Relaxed point defects in BaCaTi2O6 (Amm2)

Each is one defect in a periodic cell, named by the atoms that it adds and removes. Nearby atoms may have rearranged, and its site needn't be the most stable one. Unless it was free, the lattice is the bulk crystal's, which may come from another functional.

One O vacancy (Ba8Ca8O47Ti16, charge +2), loosely relaxed in r2SCAN:
79
Lattice="-7.7967 5.5806 -5.6348 -7.7967 5.5806 5.6348 7.7967 5.5806 -5.6348" pbc="T T T"
Ti -2.04 11.158 -8.38
Ca 3.895 8.236 -8.273
Ca -3.899 8.348 -8.303
O -1.98 9.778 -7.151
O -1.988 12.542 -7.151
O -3.897 8.519 -5.896
O -3.896 13.822 -5.898
O 3.899 8.199 -5.759
O -0.029 8.354 -5.691
Ti 2.016 8.335 -5.568
Ti -5.759 8.374 -5.568
Ti -2.041 8.37 -5.567
Ti -5.758 13.947 -5.568
Ca 3.9 5.577 -5.456
Ca -3.901 11.151 -5.407
O -5.531 6.933 -4.314
O -2.267 6.933 -4.312
O 2.001 6.957 -4.313
O 5.804 6.958 -4.31
O -5.723 9.755 -4.305
O -2.067 9.755 -4.308
O -5.715 12.565 -4.306
O -2.077 12.563 -4.307
O 3.9 5.567 -2.974
O -7.693 5.584 -2.877
O -0.095 5.585 -2.879
O -3.896 11.148 -2.909
O -7.813 11.167 -2.91
Ti -5.881 5.581 -2.818
Ti -1.904 5.58 -2.818
Ba -7.803 8.406 -2.817
Ba 0.007 8.394 -2.818
Ti -9.816 11.16 -2.798
Ba -7.802 13.93 -2.819
Ti 2.04 5.578 -2.746
Ca -11.697 8.399 -2.669
Ti -5.81 11.159 -2.748
Ti -1.989 11.16 -2.747
Ca -3.9 8.508 -2.635
O -5.545 4.224 -1.566
O -2.251 4.222 -1.571
O -5.541 6.944 -1.572
O -2.25 6.941 -1.571
O 1.987 4.2 -1.515
O 1.996 6.966 -1.52
O -13.493 9.785 -1.508
O -9.892 9.778 -1.514
O -5.801 9.771 -1.5
O -1.99 9.765 -1.505
O -13.484 12.546 -1.516
O -9.9 12.543 -1.516
O -5.794 12.554 -1.506
O -1.997 12.554 -1.506
O 0.035 2.769 -0.055
O -7.826 8.373 -0.054
O 0.039 8.373 -0.051
O -3.897 8.556 -0.123
Ca -11.691 11.151 -0.108
Ba -7.784 5.578 0.011
Ba -0.005 5.57 -0.001
Ba -7.831 11.151 -0.041
Ti -2.021 2.752 0.067
Ca -3.904 5.572 0.108
Ti -9.837 8.368 0.067
Ti -5.781 8.405 0.067
Ti -2.021 8.407 0.065
O -5.727 4.165 1.289
O -2.065 4.169 1.282
O -5.718 6.991 1.285
O -2.071 6.99 1.283
O -13.325 9.804 1.329
O -10.06 9.806 1.325
O -5.802 9.78 1.325
O -1.985 9.78 1.324
O -3.897 5.568 2.622
O -7.774 5.584 2.727
Ti -5.779 5.581 2.838
Ba -7.788 8.358 2.814
Ba -7.768 5.573 5.588

One Ba vacancy (Ba7Ca8O48Ti16, charge -2), loosely relaxed in r2SCAN:
79
Lattice="-7.7967 5.5806 -5.6348 -7.7967 5.5806 5.6348 7.7967 5.5806 -5.6348" pbc="T T T"
O 0.005 11.065 -8.514
Ti -1.969 11.145 -8.436
Ca -3.888 8.286 -8.287
Ca 3.887 8.281 -8.284
Ca -3.884 13.819 -8.262
O -2.127 9.741 -7.183
O -1.93 12.514 -7.143
O -3.895 8.158 -5.846
O 3.904 8.161 -5.843
O -3.898 13.68 -5.836
O 0.007 8.455 -5.716
Ti -5.826 8.324 -5.582
Ti -2.027 8.389 -5.59
Ti 2.027 8.389 -5.587
Ti -5.822 14.023 -5.586
Ca -3.956 5.698 -5.433
Ca 3.964 5.694 -5.436
Ca -3.906 11.26 -5.442
O -5.634 9.796 -4.397
O -2.148 9.787 -4.365
O -5.765 7.03 -4.275
O -1.973 7.001 -4.332
O 1.981 7.006 -4.327
O 5.781 7.022 -4.281
O -5.841 12.597 -4.338
O -3.893 5.803 -2.959
O 3.903 5.806 -2.963
O -3.884 11.4 -3.021
O 0.009 5.482 -2.94
Ba -7.796 8.338 -2.86
O -7.788 11.06 -2.92
O 0.005 11.069 -2.921
Ba -7.794 13.94 -2.852
Ti -5.825 5.562 -2.801
Ti -2.02 5.572 -2.769
Ti 2.022 5.571 -2.769
Ba 0.006 8.385 -2.819
Ti -9.827 11.15 -2.79
Ti -5.769 11.149 -2.79
Ti -1.977 11.156 -2.697
Ca -3.914 8.235 -2.626
O -2.124 4.153 -1.565
O 2.14 4.152 -1.568
O -9.952 9.727 -1.577
O -5.625 9.727 -1.579
O -5.66 4.163 -1.548
O -5.861 6.934 -1.506
O -1.917 6.953 -1.523
O 1.933 6.95 -1.518
O -13.368 9.717 -1.55
O -2.221 9.717 -1.55
O -9.744 12.524 -1.525
O -5.834 12.525 -1.522
O -1.99 12.545 -1.5
O -3.89 8.09 -0.203
O 0.006 2.903 -0.067
O -7.789 8.467 -0.086
O 0.006 8.465 -0.072
Ba -7.795 5.596 -0.002
Ba 0.006 5.602 -0.025
Ti -9.828 8.367 0.046
Ti -5.766 8.366 0.048
Ti -1.976 8.438 0.05
Ba -7.792 11.182 -0.044
Ti -1.971 2.742 0.053
Ca -3.893 5.671 0.194
O -2.151 4.212 1.24
O -9.976 9.795 1.244
O -5.6 9.796 1.242
O -5.638 4.211 1.269
O -9.738 7.01 1.323
O -5.845 7.012 1.327
O -1.943 7.009 1.294
O -13.347 9.761 1.315
O -2.242 9.754 1.317
O -3.904 5.819 2.618
Ba -7.794 8.327 2.83
Ti -5.822 5.575 2.94
O -5.803 6.961 4.139

One Ca vacancy (Ba8Ca7O48Ti16, charge -2), relaxed in r2SCAN:
79
Lattice="-7.7967 5.5806 -5.6348 -7.7967 5.5806 5.6348 7.7967 5.5806 -5.6348" pbc="T T T"
O -0.016 11.156 -8.549
Ti -2.007 11.157 -8.401
Ca -3.903 8.322 -8.212
O -2.043 9.764 -7.171
O -2.042 12.549 -7.168
O -3.897 8.477 -5.807
O -3.898 13.821 -5.803
O 0.012 8.365 -5.713
Ti -5.763 8.331 -5.56
Ti -2.04 8.329 -5.562
Ti 2.002 8.381 -5.592
Ti -5.762 13.992 -5.563
Ca -3.899 11.171 -5.456
Ca 3.899 5.584 -5.432
O 2.065 6.975 -4.359
O 5.738 6.972 -4.362
O -5.761 9.779 -4.351
O -2.031 9.776 -4.352
O -2.02 12.542 -4.351
O -5.789 7.033 -4.254
O -1.997 7.03 -4.255
O -5.775 12.544 -4.349
O -5.792 15.292 -4.261
O 3.901 5.586 -3.014
O -3.897 11.175 -3.033
O 0.024 5.574 -2.914
O -7.807 11.154 -2.892
Ti -5.766 5.578 -2.803
O -3.896 5.577 -2.849
Ti -2.032 5.578 -2.805
Ti 2.007 5.578 -2.766
Ba -7.803 8.365 -2.833
Ba 0.004 8.364 -2.835
Ti -5.786 11.162 -2.787
Ti -2.008 11.158 -2.788
Ba -7.8 13.95 -2.836
Ti -9.825 11.158 -2.722
Ca -3.897 2.841 -2.632
Ca -3.9 8.301 -2.632
Ca -11.694 8.393 -2.581
O -5.774 4.188 -1.509
O -2.016 4.184 -1.511
O 2.051 4.183 -1.536
O -5.776 6.968 -1.508
O -2.017 6.965 -1.509
O 2.046 6.968 -1.532
O -9.819 9.722 -1.537
O -5.732 9.764 -1.541
O -2.061 9.762 -1.541
O -9.809 12.59 -1.536
O -5.743 12.554 -1.536
O -2.049 12.552 -1.538
O -3.897 2.803 -0.223
O -3.897 8.335 -0.22
O -0.001 2.784 -0.076
O -7.786 8.377 -0.08
O -0.007 8.376 -0.08
Ti -2.007 2.8 0.041
Ba -7.796 5.58 -0.027
Ba 0 5.581 -0.026
Ti -5.791 8.359 0.043
Ti -2.005 8.358 0.042
Ba -15.565 11.16 -0.013
Ba -7.824 11.161 -0.012
Ti -9.831 8.41 0.072
Ca -3.898 5.582 0.181
O -5.728 4.183 1.299
O -2.066 4.18 1.298
O -5.733 6.981 1.304
O -2.059 6.977 1.302
O -5.726 9.769 1.271
O -2.064 9.767 1.271
O -9.798 9.709 1.374
O -3.898 5.584 2.614
O -7.785 5.573 2.741
Ba -7.789 8.368 2.801
Ti -5.768 5.578 2.913
O -5.778 4.139 4.095
O -5.781 7.01 4.099

One Ti vacancy (Ba8Ca8O48Ti15, charge -4), loosely relaxed in r2SCAN:
79
Lattice="-7.7967 5.5806 -5.6348 -7.7967 5.5806 5.6348 7.7967 5.5806 -5.6348" pbc="T T T"
O -0.219 11.253 -8.566
Ba 0.078 8.476 -8.473
Ti -2.016 11.16 -8.393
Ca -3.895 8.431 -8.308
O -1.924 9.756 -7.127
O -2.205 12.553 -7.126
O 1.941 9.649 -6.964
O -3.887 8.696 -5.882
O -0.021 8.238 -5.68
Ti -5.78 8.411 -5.627
Ti -2.029 8.401 -5.6
Ti 1.986 8.425 -5.622
Ti -5.756 13.891 -5.615
Ba -7.698 5.564 -5.531
Ca 3.861 5.517 -5.445
Ca -3.844 11.083 -5.448
Ca -4.022 5.439 -5.219
O -5.55 7.057 -4.469
O 2.201 6.913 -4.359
O -2.221 7.009 -4.352
O -1.907 9.789 -4.356
O -5.564 12.457 -4.41
O -2.184 12.552 -4.351
O 5.565 6.973 -4.329
O 1.944 9.728 -4.255
O -5.86 9.754 -4.301
O -5.701 15.167 -4.343
O 3.868 5.274 -2.988
O -3.868 10.869 -2.954
O 0 5.689 -2.939
O -7.793 11.303 -2.932
O -3.825 5.502 -2.843
Ti 2.009 5.577 -2.845
Ba -7.725 8.275 -2.836
Ba 0.007 8.378 -2.843
Ti -5.747 11.138 -2.774
Ti -9.79 11.157 -2.781
Ti -2.042 5.569 -2.747
Ca -4.074 7.938 -2.715
Ca -11.695 8.432 -2.686
Ti -2.011 11.151 -2.74
Ca -4.116 3.15 -2.592
O 2.165 7.019 -1.601
O -9.669 9.77 -1.553
O -13.417 12.609 -1.568
O -9.948 12.57 -1.56
O -5.601 12.561 -1.557
O -1.915 4.19 -1.486
O 1.881 4.227 -1.513
O -2.087 7.034 -1.511
O -5.917 9.834 -1.476
O -1.823 9.827 -1.469
O -2.146 12.56 -1.516
O -5.7 7.118 -1.346
O -11.669 8.612 -0.3
O -3.879 8.684 -0.22
O 0.004 2.671 -0.082
O -3.868 3.014 -0.129
Ba -7.697 5.587 -0.146
O 0.031 8.271 -0.05
Ti -2.021 2.776 0.047
Ba 0.005 5.58 -0.028
Ti -9.826 8.347 0.04
O -7.849 8.297 -0.032
Ti -5.755 8.332 0.002
Ti -2.025 8.381 0.027
Ba -7.814 11.151 -0.021
Ca -3.997 5.499 0.117
O -1.903 4.159 1.302
O -5.567 6.986 1.335
O -2.213 6.964 1.251
O -1.962 9.729 1.311
O -9.829 9.766 1.316
O -5.885 9.772 1.334
O -3.883 5.314 2.625
O -7.763 5.699 2.698
Ba -7.807 8.375 2.779
Ti -5.778 5.592 2.877
O -5.875 4.248 4.162

One interstitial O atom (Ba8Ca8O49Ti16, charge -2), loosely relaxed in r2SCAN:
81
Lattice="-7.7967 5.5806 -5.6348 -7.7967 5.5806 5.6348 7.7967 5.5806 -5.6348" pbc="T T T"
Ti -2.036 11.158 -8.407
Ca -3.899 8.5 -8.219
O -5.599 12.526 -7.15
O -2.191 12.536 -7.164
O -1.983 9.769 -7.146
O 0.008 8.274 -5.74
O -3.896 8.621 -5.704
Ti -5.792 8.357 -5.584
Ti -2.007 8.357 -5.584
Ti 1.992 8.355 -5.574
Ba -7.776 11.161 -5.645
Ti -5.806 13.952 -5.576
Ca -3.897 5.42 -5.465
Ca 3.897 5.761 -5.52
Ca -3.902 11.15 -5.411
O 2.08 6.937 -4.332
O 5.724 6.926 -4.344
O -5.638 6.996 -4.294
O -2.153 6.984 -4.308
O -5.883 9.75 -4.333
O -1.904 9.739 -4.324
O 1.97 9.709 -4.315
O -9.582 12.448 -4.284
O -5.598 12.548 -4.304
O -2.192 12.535 -4.322
O -3.897 5.365 -3.013
O 3.899 5.366 -3.048
O -3.897 10.834 -2.997
Ba -7.793 13.947 -2.87
O -7.768 5.649 -2.843
O -0.023 5.649 -2.845
Ti 2.032 5.577 -2.77
Ba -7.827 8.372 -2.802
Ca -3.903 8.398 -2.848
Ba 0.033 8.365 -2.799
Ti -9.797 11.239 -2.816
O -7.773 11.217 -2.836
Ca -3.904 2.81 -2.667
Ti -5.771 5.572 -2.74
Ti -2.027 5.572 -2.741
Ti -5.802 11.098 -2.737
Ti -1.997 11.1 -2.738
Ca -11.694 8.58 -2.551
O -5.783 4.176 -1.485
O -2.01 4.185 -1.477
O 1.989 4.18 -1.517
O -5.542 6.958 -1.46
O -2.249 6.968 -1.47
O -6.011 9.738 -1.525
O -1.783 9.749 -1.517
O -9.814 9.785 -1.504
O -5.598 12.515 -1.499
O -2.193 12.527 -1.512
O -13.419 12.564 -1.48
O -9.965 12.576 -1.494
O -3.898 9.203 -0.695
O -0.001 2.691 -0.108
O -3.896 2.878 -0.13
O -7.908 8.28 -0.092
O 0.117 8.278 -0.087
O -11.692 8.585 -0.147
Ba -7.807 5.59 -0.002
Ba -7.802 11.1 -0.007
Ba 0.004 11.105 -0.005
Ti -1.993 2.774 0.06
Ti -9.782 8.372 0.058
Ti -5.494 8.38 0.061
Ti -2.304 8.381 0.06
Ca -3.899 5.467 0.172
O -3.898 7.664 0.901
O -1.966 4.121 1.326
O -5.832 9.714 1.317
O -1.958 9.703 1.325
O -13.62 9.776 1.34
O -9.768 9.767 1.348
O -6.011 6.877 1.361
O -3.898 5.423 2.582
O -7.817 5.631 2.803
Ti -5.799 5.659 2.818
Ba -7.8 8.367 2.757
O -5.778 4.199 4.128

One interstitial O atom (Ba8Ca8O49Ti16, charge -1, atomic moments summing to 0.9 μB), loosely relaxed in r2SCAN:
81
Lattice="-7.7967 5.5806 -5.6348 -7.7967 5.5806 5.6348 7.7967 5.5806 -5.6348" pbc="T T T"
Ti -2.034 11.162 -8.403
Ca -3.898 8.507 -8.206
O -5.6 12.531 -7.15
O -2.191 12.537 -7.16
O -1.991 9.77 -7.147
O 0.005 8.281 -5.73
O -3.896 8.612 -5.714
Ti -5.789 8.36 -5.58
Ti -2.009 8.359 -5.58
Ti 1.996 8.361 -5.569
Ba -7.774 11.154 -5.647
Ba -0.018 11.162 -5.642
Ti -5.796 13.944 -5.569
Ba -7.782 16.701 -5.639
Ca -3.898 5.429 -5.459
Ca 3.897 5.774 -5.506
Ca -3.901 11.126 -5.399
O 2.088 6.941 -4.328
O 5.715 6.933 -4.337
O -5.63 6.988 -4.299
O -2.16 6.98 -4.308
O -5.874 9.747 -4.324
O -1.915 9.74 -4.32
O 1.967 9.719 -4.316
O -9.589 12.474 -4.298
O -5.602 12.541 -4.303
O -2.188 12.531 -4.314
O 3.899 5.347 -3.069
O -3.896 5.365 -3.002
O -3.897 10.811 -2.956
Ca -3.901 8.347 -2.851
Ba -7.787 13.944 -2.85
O -7.769 5.645 -2.847
O -0.02 5.647 -2.848
Ti 2.03 5.581 -2.765
Ba -7.831 8.366 -2.807
Ba 0.036 8.361 -2.805
Ti -9.8 11.235 -2.809
O -7.773 11.208 -2.838
Ca -3.902 2.819 -2.654
Ti -5.779 5.57 -2.743
Ti -2.019 5.57 -2.743
Ti -5.799 11.1 -2.73
Ti -2 11.1 -2.73
Ca -11.695 8.574 -2.569
O -5.782 4.177 -1.483
O -2.01 4.181 -1.479
O 1.997 4.184 -1.516
O -5.555 6.959 -1.472
O -2.235 6.966 -1.479
O -5.997 9.732 -1.504
O -1.796 9.738 -1.498
O -9.836 9.793 -1.513
O -5.598 12.512 -1.497
O -2.193 12.52 -1.506
O -13.423 12.569 -1.491
O -9.961 12.575 -1.499
O -3.899 9.118 -0.599
O 0.003 2.697 -0.096
O -3.896 2.889 -0.127
O -7.883 8.282 -0.094
O 0.092 8.281 -0.091
O -11.692 8.571 -0.142
Ba -7.812 11.118 -0.006
Ti -1.997 2.781 0.065
Ca -3.9 5.463 0.113
Ti -9.793 8.363 0.065
Ti -5.654 8.375 0.06
Ti -2.142 8.374 0.058
O -3.896 7.768 0.791
O -1.963 4.133 1.323
O -6.001 6.898 1.343
O -5.861 9.712 1.313
O -1.929 9.706 1.317
O -13.618 9.765 1.334
O -9.769 9.758 1.338
O -3.897 5.479 2.528
O -7.815 5.624 2.8
Ti -5.794 5.654 2.826
Ba -7.808 8.366 2.78
O -5.756 4.211 4.12

One interstitial Ba atom (Ba9Ca8O48Ti16, charge +2), loosely relaxed in r2SCAN:
81
Lattice="-7.7967 5.5806 -5.6348 -7.7967 5.5806 5.6348 7.7967 5.5806 -5.6348" pbc="T T T"
Ti -1.964 11.141 -8.538
Ca -3.91 13.803 -8.25
O -1.948 9.63 -7.302
O 1.982 9.719 -7.214
O -5.511 12.325 -7.054
O -2.306 12.325 -7.054
Ca -3.91 10.303 -6.576
O -3.908 8.159 -5.953
O -0.043 8.314 -5.707
Ba -0.085 11.127 -5.712
Ti -5.821 8.298 -5.633
Ti -1.999 8.297 -5.632
Ti 1.986 8.355 -5.61
Ti -5.866 14.064 -5.626
Ca -3.91 5.631 -5.509
Ca -3.908 12.023 -4.905
O -5.549 9.834 -4.536
O -2.267 9.832 -4.534
O 1.944 9.761 -4.414
O -5.69 7.01 -4.303
O -2.126 7.009 -4.303
O 2.088 7.006 -4.277
O 5.688 7.006 -4.278
O -5.818 12.719 -4.212
O -3.908 5.327 -3.072
O 3.888 5.375 -3.132
O -7.771 11.103 -2.953
O -0.046 11.103 -2.952
O -7.829 5.629 -2.924
O 0.012 5.628 -2.924
Ti 1.941 5.561 -2.904
Ba -7.776 8.345 -2.905
Ba -0.042 8.35 -2.905
O -3.908 11.256 -2.851
Ba -7.825 13.917 -2.887
Ti -5.785 5.561 -2.81
Ti -2.034 5.56 -2.81
Ca -3.912 8.49 -2.806
Ti -9.798 11.051 -2.839
Ti -5.831 11.185 -2.757
Ti -1.986 11.181 -2.754
Ca -3.91 2.91 -2.532
O 1.925 4.048 -1.668
O -2.001 4.136 -1.581
O -5.682 6.932 -1.569
O -2.134 6.928 -1.568
O -9.835 9.602 -1.637
O 2.02 9.6 -1.638
O -5.761 9.703 -1.644
O -2.056 9.698 -1.644
O -9.8 12.363 -1.524
O -5.778 12.502 -1.433
O -2.039 12.499 -1.433
O -3.909 2.911 -0.185
O -7.825 8.308 -0.206
O 0.009 8.309 -0.206
O -3.909 8.447 -0.198
O 0.023 2.736 -0.072
Ba 0.062 5.554 -0.075
Ti -5.822 8.309 -0.071
Ti -2.001 8.307 -0.072
Ba -7.783 11.157 -0.082
Ba -0.039 11.156 -0.082
Ti -2.011 2.773 0.023
O -11.705 8.547 -0.044
Ti -9.752 8.485 0.01
Ca -3.911 5.429 0.099
Ca -3.91 11.015 0.068
O -1.963 4.179 1.219
O -5.803 6.915 1.192
O -2.018 6.913 1.193
O -5.857 9.758 1.154
O -1.962 9.756 1.154
O -13.705 9.868 1.188
O -9.704 9.867 1.189
O -9.793 7.136 1.423
O -3.909 5.428 2.542
Ba -3.909 8.174 2.6
Ti -5.82 5.468 2.796
Ba -7.795 8.33 2.752
O -5.813 6.781 4.112

One interstitial Ca atom (Ba8Ca9O48Ti16, charge +2), loosely relaxed in r2SCAN:
81
Lattice="-7.7967 5.5806 -5.6348 -7.7967 5.5806 5.6348 7.7967 5.5806 -5.6348" pbc="T T T"
O -0.008 11.132 -8.592
Ti -1.955 11.276 -8.398
Ca 3.897 8.344 -8.291
Ca -3.898 9.168 -7.675
O -5.803 9.945 -6.992
O -1.987 9.941 -6.995
O -0.018 8.312 -5.759
O 3.9 8.356 -5.82
O -3.897 13.763 -5.823
Ba 0.014 11.127 -5.667
Ti 1.995 8.281 -5.606
O -3.896 8.571 -5.574
Ti -5.775 13.947 -5.565
Ca -3.899 5.623 -5.533
Ti -5.822 8.42 -5.518
Ti -1.975 8.421 -5.518
Ca 3.898 5.361 -5.384
Ca -3.9 11.31 -5.352
O -5.739 6.908 -4.464
O -2.054 6.91 -4.461
O 2.047 6.816 -4.433
O 5.755 6.82 -4.43
O -5.787 12.5 -4.375
O -2.005 12.501 -4.373
O 1.989 9.594 -4.298
O -5.846 9.71 -4.198
O -1.945 9.712 -4.2
O 0.014 5.552 -2.956
O -3.897 5.709 -2.97
O -3.897 11.173 -3.003
O 3.901 5.706 -2.851
Ba -7.804 8.399 -2.853
Ba 0.007 8.399 -2.852
Ba -7.865 13.958 -2.85
Ti -5.784 5.576 -2.799
Ti -2.014 5.577 -2.799
Ti 1.954 5.696 -2.764
Ti -9.8 11.117 -2.791
O -7.849 11.17 -2.842
Ti -5.792 11.174 -2.75
Ti -2.007 11.174 -2.751
Ca -3.898 8.285 -2.719
Ca -11.696 8.45 -2.645
O -10.105 12.672 -1.757
O -5.84 7.066 -1.672
O -1.953 7.063 -1.669
O -9.749 7.098 -1.597
O 1.958 7.102 -1.6
O -5.771 12.629 -1.602
O -5.697 4.255 -1.483
O -2.097 4.253 -1.485
O -13.439 9.863 -1.425
O -9.945 9.859 -1.428
O -5.735 9.861 -1.402
O -2.056 9.858 -1.405
O -3.896 8.243 -0.31
O 0.024 2.733 -0.124
Ca -3.897 5.175 -0.053
Ti -5.844 8.342 -0.074
Ti -1.954 8.343 -0.074
O -7.793 8.415 -0.071
O 0.002 8.417 -0.071
Ti -1.996 2.701 0.027
Ba -0.014 5.55 -0.032
Ba -7.828 11.143 -0.033
Ti -9.82 8.366 0.069
O -5.798 6.795 1.077
O -1.994 6.799 1.081
O -1.983 4.016 1.333
O -5.53 9.519 1.432
O -2.261 9.523 1.43
O -13.462 9.705 1.353
O -9.923 9.707 1.35
Ca -3.897 7.52 1.85
O -3.895 5.354 2.393
Ti -5.793 5.536 2.844
O -7.738 5.59 2.793
Ba -7.729 8.376 2.785
O -5.482 7.095 3.875
O -9.818 7.047 4.035
Ba -7.765 5.563 5.601

One interstitial Ti atom (Ba8Ca8O48Ti17, charge +4), loosely relaxed in r2SCAN:
81
Lattice="-7.7967 5.5806 -5.6348 -7.7967 5.5806 5.6348 7.7967 5.5806 -5.6348" pbc="T T T"
O -0.054 11.08 -8.62
Ba -0.089 8.399 -8.471
Ca 3.896 8.295 -8.33
Ti -1.972 11.299 -8.316
Ca -3.896 8.955 -7.752
O -5.768 9.915 -6.99
O -2.021 9.914 -6.991
O 3.9 8.222 -5.947
O -3.898 13.681 -5.795
Ba -7.729 5.627 -5.676
Ba -0.066 5.627 -5.671
O 0.007 8.381 -5.659
Ti 2.021 8.266 -5.588
O -3.895 8.493 -5.579
Ba 0.032 11.123 -5.645
Ti -5.733 13.967 -5.551
Ca -3.899 5.672 -5.534
Ti -5.83 8.407 -5.514
Ti -1.965 8.409 -5.511
Ca 3.899 5.438 -5.365
Ca -3.9 11.196 -5.348
O 2.065 6.79 -4.403
O 5.737 6.791 -4.402
O -5.728 6.96 -4.353
O -2.064 6.96 -4.353
O -5.831 12.547 -4.338
O -1.963 12.545 -4.338
O -5.76 9.758 -4.182
O -2.033 9.757 -4.181
O 0.061 5.5 -2.982
Ca -3.899 8.232 -2.904
Ba -7.863 8.436 -2.908
Ba 0.067 8.438 -2.909
O -7.892 11.155 -2.874
O -3.897 11.352 -2.945
Ba 0.09 2.818 -2.835
Ti -5.804 5.552 -2.79
Ti -1.995 5.553 -2.79
O 3.901 5.664 -2.82
O -3.897 5.765 -2.792
Ti -9.83 11.216 -2.751
Ti -5.794 11.218 -2.778
Ti -2.005 11.22 -2.779
Ti 1.974 5.718 -2.682
Ca -11.693 8.427 -2.673
O -6.03 7.04 -1.632
O -1.764 7.041 -1.632
O -9.711 7.109 -1.552
O 1.919 7.109 -1.552
O -5.893 12.601 -1.566
O -5.731 4.224 -1.488
O -2.063 4.225 -1.487
O -13.326 9.88 -1.467
O -10.06 9.88 -1.467
O -9.918 12.659 -1.538
O -5.669 9.851 -1.369
O -2.126 9.852 -1.367
O -3.896 7.782 -0.491
Ti -5.96 8.362 -0.24
Ti -1.834 8.364 -0.24
Ca -3.896 5.094 -0.125
Ti -2.021 2.685 0.046
O -0.001 2.802 -0.025
Ba -0.032 5.548 -0.009
O -7.801 8.493 -0.033
O 0.007 8.494 -0.034
Ti -9.86 8.387 0.084
O -5.703 6.818 1.097
O -2.091 6.819 1.099
Ti -3.896 7.594 1.296
O -13.396 9.756 1.335
O -9.989 9.755 1.336
O -5.577 4.008 1.364
O -2.214 4.008 1.363
O -5.224 9.228 1.364
O -2.571 9.226 1.366
O -3.897 5.935 2.423
O -7.696 5.576 2.76
Ti -5.763 5.635 2.883
O -9.697 7.02 4.068
O -5.669 7.079 4.096

O in place of one Ba atom (Ba7Ca8O49Ti16, charge -2), loosely relaxed in r2SCAN:
80
Lattice="-7.7967 5.5806 -5.6348 -7.7967 5.5806 5.6348 7.7967 5.5806 -5.6348" pbc="T T T"
Ti -1.976 11.139 -8.433
Ca -3.854 8.4 -8.307
Ca 3.819 8.381 -8.305
Ca -3.915 13.931 -8.265
O 1.871 9.716 -7.224
O -1.894 9.767 -7.159
O -2.166 12.535 -7.157
O -5.64 12.444 -7.093
O -3.877 8.679 -5.869
O -0.02 8.234 -5.715
Ba -0.025 11.139 -5.655
Ti -5.726 8.266 -5.597
Ti -2.033 8.371 -5.579
Ti 1.957 8.355 -5.583
Ti -5.854 14.026 -5.578
O -7.931 8.348 -5.518
Ca -3.937 5.491 -5.439
Ca 3.892 5.458 -5.428
Ca -3.913 11.117 -5.416
O -2.211 6.952 -4.377
O -5.821 9.805 -4.388
O 1.878 9.767 -4.392
O 2.188 7.006 -4.293
O 5.416 6.986 -4.285
O -1.941 9.726 -4.307
O -2.155 12.544 -4.336
O -5.632 12.628 -4.279
O -5.427 7.092 -4.164
O -3.913 5.262 -2.962
O -3.878 10.952 -2.981
O 3.876 5.275 -2.928
O -7.812 5.693 -2.893
O -0.011 5.656 -2.912
O -7.808 11.223 -2.906
Ba -7.807 13.946 -2.878
Ti -2.042 5.546 -2.757
Ti -5.826 5.567 -2.804
Ba -7.8 8.356 -2.828
Ba -0.015 8.372 -2.812
Ti -9.83 11.125 -2.806
Ti -5.757 11.122 -2.8
Ti 2.011 5.516 -2.739
Ti -1.937 11.152 -2.671
Ca -3.915 8.424 -2.639
O 1.855 4.05 -1.561
O -2.185 6.972 -1.554
O 2 9.642 -1.587
O -5.84 9.711 -1.565
O -9.969 12.532 -1.573
O -1.935 4.187 -1.514
O -1.98 9.747 -1.501
O -9.763 9.752 -1.523
O -12.981 12.376 -1.494
O -5.641 12.494 -1.478
O -2.233 12.589 -1.507
O -5.63 6.882 -1.427
O 0.546 1.642 -0.514
O -3.963 3.108 -0.228
O -11.71 8.559 -0.163
O -3.901 8.578 -0.177
O -0.009 8.229 -0.081
O -7.783 8.259 -0.071
Ba -0.002 5.561 -0.018
Ti -9.852 8.348 0.045
Ba -7.813 11.122 -0.039
Ti -2.172 2.722 0.068
Ca -3.923 5.558 0.134
Ti -5.784 8.341 0.062
Ti -1.978 8.427 0.051
O -1.909 4.133 1.271
O -2.174 6.962 1.266
O -9.756 9.74 1.286
O -1.996 9.735 1.334
O -13.647 9.817 1.257
O -5.851 9.788 1.252
O -5.621 7.018 1.382
O -3.886 5.2 2.492
O -7.788 5.656 2.729
Ba -7.845 8.353 2.779
Ti -5.744 5.54 2.929
